Relaxed structures: Pm-3m VRh3(100) on C2/m Ni3Sn4(001)

5 cells of VRh3(100) on 3 of Ni3Sn4(001), with [02-1] along [1-30]; the film is strained by +1.8% and +1.7% in the plane and −1.5% along its normal. The learned potential PET-MAD placed the film on the substrate, for up to three pairs of terminations. DFT then relaxed up to 6 Å on each side of the interface, with the rest of the substrate held and the rest of the film rigid, and the same atoms of each slab alone.

The interface (27 Ni, 60 Rh, 36 Sn and 20 V atoms), relaxed in r2SCAN+rVV10:
143
Lattice="-6.0609 -6.0676 0 6.0609 -6.0676 0 0 0 40.96" pbc="T T F"
Ni 0 -11.572 6.641
Sn -2.021 -9.985 6.554
Sn 2.02 -9.985 6.554
Ni -2.02 -5.504 6.641
Ni 2.02 -5.504 6.641
Sn 0 -3.917 6.554
Sn -4.042 -7.096 7.014
Sn -0.002 -7.096 7.014
Sn 4.039 -7.096 7.014
Ni -0.001 -9.399 8.063
Ni -2.022 -3.331 8.063
Ni 2.019 -3.331 8.063
Sn 0 -11.771 9.089
Sn -2.02 -5.703 9.089
Sn 2.021 -5.703 9.089
Sn -2.021 -8.942 9.612
Sn 2.019 -8.942 9.612
Sn -0.001 -2.874 9.612
Ni -4.04 -7.268 9.779
Ni 0 -7.268 9.779
Ni 4.041 -7.268 9.779
Ni -2.02 -6.859 11.412
Ni 2.02 -6.859 11.412
Ni 0 -0.791 11.412
Sn -4.041 -5.152 11.527
Sn 0 -5.152 11.527
Sn 4.041 -5.152 11.527
Sn 0 -8.427 12.159
Sn -2.02 -2.36 12.159
Sn 2.02 -2.36 12.159
Ni 0 -10.773 13.1
Ni -2.02 -4.705 13.1
Ni 2.02 -4.705 13.1
Sn -2.02 -7.05 14.041
Sn 2.02 -7.05 14.041
Sn 0 -0.982 14.041
Sn -4.041 -4.257 14.673
Sn 0 -4.258 14.673
Sn 4.041 -4.257 14.673
Ni 0 -8.619 14.789
Ni -2.02 -2.551 14.789
Ni 2.02 -2.551 14.789
Ni -1.993 -8.209 16.446
Ni 2.043 -8.223 16.482
Sn -4.094 -6.543 16.528
Sn 0.022 -6.532 16.498
Sn 4.055 -6.524 16.49
Ni -0.045 -2.188 16.468
Sn 2.045 -3.665 17.135
Sn 0.068 -9.761 17.198
Sn -2.089 -3.756 17.168
Ni -2.047 -6.114 18.023
Ni 2.105 -6.091 17.989
Ni 5.971 -6.079 18.056
Sn -1.861 -8.302 19.143
Sn -0.187 -2.374 19.144
Sn 2.232 -8.412 19.409
Sn 0.175 -5.599 19.412
Sn -4.211 -5.985 19.61
Sn 3.975 -5.432 19.623
Ni -2.033 -4.265 19.744
Ni 2.063 -3.7 19.671
Ni 0.117 -9.964 19.785
Rh -1.778 -9.327 21.531
Rh 0.867 -1.978 21.487
Rh 3.121 -6.94 21.593
Rh -4.053 -4.327 21.595
V 0.613 -8.098 21.7
V -1.664 -3.148 21.739
V -0.392 -11.712 21.76
V -2.774 -6.864 21.761
Rh -0.549 -5.646 21.761
V 1.872 -4.503 21.823
Rh 0.11 -9.903 23.397
Rh -4.663 -6.245 23.396
Rh 3.756 -5.064 23.399
Rh 0.13 -3.773 23.436
Rh 2.555 -2.622 23.439
Rh -1.046 -1.369 23.423
Rh 2.537 -8.664 23.493
Rh -1.097 -7.509 23.482
Rh 1.328 -6.292 23.47
Rh -2.316 -4.975 23.496
Rh -1.69 -9.314 25.322
Rh 3.175 -6.853 25.323
Rh -0.476 -5.639 25.321
Rh -4.147 -4.434 25.33
Rh 0.739 -1.985 25.315
V 0.748 -8.07 25.389
V -2.917 -6.859 25.376
V 5.582 -5.653 25.371
V 1.962 -4.432 25.362
V -1.701 -3.217 25.374
Rh 0.128 -9.893 27.166
Rh 2.552 -8.679 27.166
Rh -1.085 -7.466 27.166
Rh -4.721 -6.252 27.166
Rh 1.34 -6.252 27.166
Rh -2.297 -5.039 27.166
Rh 3.764 -5.039 27.166
Rh 0.128 -3.825 27.166
Rh 2.552 -2.612 27.166
Rh -1.085 -1.398 27.166
Rh -1.691 -9.286 29.023
V 0.734 -8.073 29.023
V -2.903 -6.859 29.023
Rh 3.158 -6.859 29.023
Rh -0.478 -5.646 29.023
V 5.582 -5.646 29.023
Rh -4.115 -4.432 29.023
V 1.946 -4.432 29.023
V -1.691 -3.219 29.023
Rh 0.734 -2.005 29.023
Rh 0.126 -9.894 30.828
Rh 2.55 -8.68 30.827
Rh -1.087 -7.466 30.827
Rh -4.723 -6.253 30.827
Rh 1.338 -6.253 30.828
Rh -2.299 -5.04 30.828
Rh 3.762 -5.039 30.827
Rh 0.126 -3.825 30.827
Rh 2.55 -2.613 30.828
Rh -1.086 -1.399 30.828
Rh -1.693 -9.287 32.683
Rh 3.155 -6.86 32.683
Rh -0.481 -5.646 32.683
Rh -4.118 -4.433 32.683
Rh 0.731 -2.006 32.683
V 0.743 -8.071 32.786
V -2.893 -6.857 32.786
V 5.592 -5.644 32.786
V 1.956 -4.43 32.786
V -1.681 -3.217 32.786
Rh 0.131 -9.89 34.422
Rh 2.556 -8.682 34.422
Rh -1.08 -7.468 34.422
Rh -4.717 -6.255 34.422
Rh 1.343 -6.25 34.422
Rh -2.294 -5.036 34.422
Rh 3.768 -5.041 34.422
Rh 0.132 -3.828 34.422
Rh 2.555 -2.609 34.422
Rh -1.082 -1.396 34.422

The strained slab of Pm-3m VRh3(100) alone (60 Rh and 20 V atoms), relaxed in r2SCAN+rVV10:
80
Lattice="-6.0609 -6.0676 0 6.0609 -6.0676 0 0 0 25.92" pbc="T T F"
Rh -0.515 -5.558 6.549
Rh 0.647 -1.94 6.545
Rh -1.657 -9.211 6.551
Rh 3.176 -6.808 6.558
Rh -4.16 -4.335 6.551
V 0.748 -8.123 6.798
V -2.86 -6.877 6.807
V 5.599 -5.676 6.801
V 1.959 -4.469 6.808
V -1.658 -3.232 6.8
Rh 2.545 -2.597 8.345
Rh 0.122 -9.881 8.409
Rh 2.562 -8.654 8.396
Rh -1.074 -7.438 8.388
Rh -4.708 -6.233 8.369
Rh 1.335 -6.241 8.365
Rh -2.309 -5.02 8.381
Rh 3.771 -5.011 8.377
Rh 0.14 -3.803 8.393
Rh -1.091 -1.381 8.417
Rh -1.698 -9.267 10.289
Rh 3.152 -6.837 10.293
Rh -0.475 -5.626 10.288
Rh -4.112 -4.417 10.292
Rh 0.744 -1.984 10.288
V 0.742 -8.059 10.359
V -2.899 -6.845 10.354
V 5.588 -5.633 10.358
V 1.953 -4.418 10.354
V -1.688 -3.206 10.358
Rh 0.13 -9.873 12.128
Rh 2.554 -8.66 12.128
Rh -1.083 -7.446 12.128
Rh -4.719 -6.233 12.128
Rh 1.342 -6.233 12.128
Rh -2.295 -5.019 12.128
Rh 3.766 -5.019 12.128
Rh 0.13 -3.806 12.128
Rh 2.554 -2.592 12.128
Rh -1.083 -1.379 12.128
Rh -1.689 -9.267 13.985
V 0.736 -8.053 13.985
V -2.901 -6.84 13.985
Rh 3.16 -6.84 13.985
Rh -0.476 -5.626 13.985
V 5.585 -5.626 13.985
Rh -4.113 -4.413 13.985
V 1.948 -4.413 13.985
V -1.689 -3.199 13.985
Rh 0.736 -1.986 13.985
Rh 0.128 -9.874 15.789
Rh 2.552 -8.66 15.789
Rh -1.084 -7.447 15.789
Rh -4.721 -6.233 15.789
Rh 1.34 -6.234 15.789
Rh -2.296 -5.02 15.789
Rh 3.764 -5.019 15.789
Rh 0.128 -3.806 15.789
Rh 2.552 -2.593 15.789
Rh -1.084 -1.38 15.789
Rh -1.691 -9.268 17.644
Rh 3.157 -6.84 17.644
Rh -0.479 -5.627 17.644
Rh -4.116 -4.413 17.644
Rh 0.733 -1.986 17.644
V 0.746 -8.052 17.747
V -2.891 -6.838 17.747
V 5.594 -5.625 17.747
V 1.958 -4.411 17.747
V -1.679 -3.197 17.747
Rh 0.133 -9.871 19.384
Rh 2.558 -8.662 19.383
Rh -1.078 -7.449 19.383
Rh -4.715 -6.235 19.383
Rh 1.345 -6.23 19.384
Rh -2.292 -5.017 19.384
Rh 3.771 -5.022 19.383
Rh 0.134 -3.808 19.383
Rh 2.557 -2.59 19.384
Rh -1.08 -1.376 19.384

The interface (27 Ni, 60 Rh, 36 Sn and 20 V atoms), relaxed in r2SCAN+rVV10:
143
Lattice="-6.0609 -6.0676 0 6.0609 -6.0676 0 0 0 43.2" pbc="T T F"
Sn -2.021 -9.985 7.617
Sn 2.02 -9.985 7.617
Sn 0 -3.917 7.617
Ni 0 -11.572 7.704
Ni -2.02 -5.504 7.704
Ni 2.02 -5.504 7.704
Sn -4.042 -7.096 8.076
Sn -0.002 -7.096 8.076
Sn 4.039 -7.096 8.076
Ni -0.001 -9.399 9.125
Ni -2.022 -3.331 9.125
Ni 2.019 -3.331 9.125
Sn 0 -11.771 10.151
Sn -2.02 -5.703 10.151
Sn 2.021 -5.703 10.151
Sn -2.021 -8.942 10.674
Sn 2.019 -8.942 10.674
Sn -0.001 -2.874 10.674
Ni -4.04 -7.268 10.841
Ni 0 -7.268 10.841
Ni 4.041 -7.268 10.841
Ni -2.02 -6.859 12.474
Ni 2.02 -6.859 12.474
Ni 0 -0.791 12.474
Sn -4.041 -5.152 12.59
Sn 0 -5.152 12.59
Sn 4.041 -5.152 12.59
Sn 0 -8.427 13.221
Sn -2.02 -2.36 13.221
Sn 2.02 -2.36 13.221
Ni 0 -10.773 14.163
Ni -2.02 -4.705 14.163
Ni 2.02 -4.705 14.163
Sn -2.02 -7.05 15.104
Sn 2.02 -7.05 15.104
Sn 0 -0.982 15.104
Sn -4.041 -4.257 15.736
Sn 0 -4.258 15.736
Sn 4.041 -4.257 15.736
Ni 0 -8.619 15.851
Ni -2.02 -2.551 15.851
Ni 2.02 -2.551 15.851
Ni 2.036 -8.272 17.519
Ni -2.004 -8.214 17.462
Sn 4.062 -6.537 17.534
Sn -4.117 -6.548 17.561
Sn 0.047 -6.548 17.57
Ni -0.027 -2.186 17.557
Sn -2.041 -3.768 18.182
Sn -0.007 -9.731 18.252
Sn 2.089 -3.585 18.382
Ni -2.029 -6.168 18.973
Ni 2.11 -6.162 18.999
Ni 5.902 -6.025 19.177
Sn -0.342 -2.238 20.336
Sn 2.192 -8.453 20.415
Sn 0.374 -5.297 20.507
Sn -1.366 -7.937 20.582
Sn -4.129 -6.021 20.555
Sn 3.792 -5.202 20.684
Ni -2.056 -4.35 20.659
Ni 0.111 -10.065 20.787
Ni 2.29 -2.791 20.89
Rh 0.606 -8.174 22.636
Rh 3.055 -6.979 22.644
Rh -1.808 -9.426 22.696
Rh -3.003 -6.968 22.73
Rh 5.527 -5.756 22.66
Rh -4.174 -4.483 22.678
Rh 1.818 -4.542 22.717
Rh -0.633 -5.729 22.785
Rh -1.756 -3.271 22.77
Rh 0.649 -2.11 22.762
V 2.457 -8.759 24.401
V -1.159 -7.594 24.422
V -4.798 -6.327 24.4
V 3.674 -5.175 24.385
V 0.03 -3.914 24.401
Rh 0.038 -9.998 24.465
Rh 1.253 -6.39 24.465
Rh -2.436 -5.117 24.509
Rh 2.481 -2.72 24.506
Rh -1.2 -1.429 24.495
Rh -3.003 -6.952 26.35
Rh -0.569 -5.748 26.342
Rh 1.85 -4.531 26.35
Rh 0.63 -2.095 26.34
Rh -1.785 -9.388 26.357
Rh 0.627 -8.175 26.353
Rh 3.056 -6.949 26.36
Rh 5.486 -5.729 26.365
Rh -4.218 -4.521 26.37
Rh -1.79 -3.31 26.357
Rh 0.03 -9.987 28.164
V 2.455 -8.774 28.164
V -1.182 -7.56 28.164
V -4.818 -6.347 28.164
Rh 1.242 -6.347 28.164
Rh -2.394 -5.133 28.164
V 3.667 -5.133 28.164
V 0.03 -3.92 28.164
Rh 2.455 -2.706 28.164
Rh -1.182 -1.493 28.164
Rh -1.788 -9.381 30.021
Rh 0.636 -8.167 30.021
Rh -3 -6.953 30.021
Rh 3.061 -6.953 30.021
Rh -0.576 -5.74 30.021
Rh 5.485 -5.74 30.021
Rh -4.212 -4.527 30.021
Rh 1.849 -4.527 30.021
Rh -1.788 -3.313 30.021
Rh 0.636 -2.099 30.021
V 2.453 -8.773 31.792
V -1.184 -7.559 31.792
V -4.82 -6.346 31.792
V 3.665 -5.132 31.792
V 0.029 -3.919 31.792
Rh 0.032 -9.988 31.869
Rh 1.244 -6.347 31.869
Rh -2.393 -5.134 31.869
Rh 2.456 -2.707 31.869
Rh -1.181 -1.493 31.869
Rh -1.789 -9.383 33.747
Rh 0.634 -8.168 33.746
Rh -3.002 -6.955 33.746
Rh 3.059 -6.956 33.747
Rh -0.577 -5.743 33.747
Rh 5.483 -5.741 33.746
Rh -4.214 -4.529 33.747
Rh 1.846 -4.528 33.746
Rh -1.79 -3.314 33.746
Rh 0.635 -2.102 33.747
V 2.455 -8.771 35.376
V -1.181 -7.558 35.376
V -4.818 -6.344 35.376
V 3.668 -5.131 35.376
V 0.031 -3.917 35.376
Rh 0.03 -9.993 35.602
Rh 1.243 -6.352 35.602
Rh -2.394 -5.139 35.602
Rh 2.455 -2.712 35.602
Rh -1.182 -1.498 35.602

The strained slab of Pm-3m VRh3(100) alone (60 Rh and 20 V atoms), relaxed in r2SCAN+rVV10:
80
Lattice="-6.0609 -6.0676 0 6.0609 -6.0676 0 0 0 25.92" pbc="T T F"
Rh -1.773 -9.391 6.511
Rh 0.651 -8.177 6.512
Rh -2.985 -6.964 6.512
Rh 3.075 -6.964 6.511
Rh -0.561 -5.75 6.511
Rh 5.5 -5.75 6.512
Rh -4.198 -4.537 6.511
Rh 1.863 -4.537 6.512
Rh -1.773 -3.323 6.512
Rh 0.651 -2.11 6.511
V 2.47 -8.784 8.124
V -1.166 -7.571 8.124
V -4.803 -6.357 8.124
V 3.682 -5.144 8.124
V 0.046 -3.93 8.124
Rh 0.045 -9.997 8.28
Rh 1.257 -6.356 8.28
Rh -2.38 -5.143 8.28
Rh 2.469 -2.716 8.28
Rh -1.168 -1.502 8.28
Rh -1.774 -9.39 10.128
Rh 0.651 -8.177 10.128
Rh -2.986 -6.963 10.128
Rh 3.075 -6.963 10.128
Rh -0.561 -5.75 10.128
Rh 5.499 -5.75 10.128
Rh -4.198 -4.536 10.128
Rh 1.863 -4.536 10.128
Rh -1.774 -3.323 10.128
Rh 0.651 -2.109 10.128
Rh 0.045 -9.997 11.939
V 2.469 -8.784 11.939
V -1.168 -7.57 11.939
V -4.804 -6.357 11.939
Rh 1.257 -6.357 11.939
Rh -2.38 -5.143 11.939
V 3.681 -5.143 11.939
V 0.045 -3.929 11.939
Rh 2.469 -2.716 11.939
Rh -1.168 -1.502 11.939
Rh -1.774 -9.39 13.796
Rh 0.651 -8.177 13.796
Rh -2.986 -6.963 13.796
Rh 3.075 -6.963 13.796
Rh -0.561 -5.75 13.796
Rh 5.499 -5.75 13.796
Rh -4.198 -4.536 13.796
Rh 1.863 -4.536 13.796
Rh -1.774 -3.323 13.796
Rh 0.651 -2.109 13.796
Rh 0.046 -9.998 15.644
V 2.467 -8.783 15.568
V -1.169 -7.569 15.568
V -4.806 -6.356 15.568
Rh 1.258 -6.357 15.644
Rh -2.378 -5.144 15.644
V 3.679 -5.142 15.568
V 0.043 -3.929 15.568
Rh 2.47 -2.716 15.644
Rh -1.166 -1.503 15.644
Rh -1.775 -9.393 17.523
Rh 0.649 -8.178 17.521
Rh -2.988 -6.965 17.521
Rh 3.074 -6.966 17.523
Rh -0.563 -5.753 17.523
Rh 5.497 -5.751 17.521
Rh -4.199 -4.539 17.523
Rh 1.861 -4.537 17.521
Rh -1.776 -3.324 17.521
Rh 0.649 -2.112 17.523
V 2.47 -8.781 19.151
V -1.167 -7.568 19.151
V -4.803 -6.354 19.151
V 3.682 -5.14 19.151
V 0.045 -3.927 19.151
Rh 0.045 -10.002 19.378
Rh 1.257 -6.362 19.378
Rh -2.38 -5.148 19.378
Rh 2.469 -2.721 19.378
Rh -1.167 -1.508 19.378
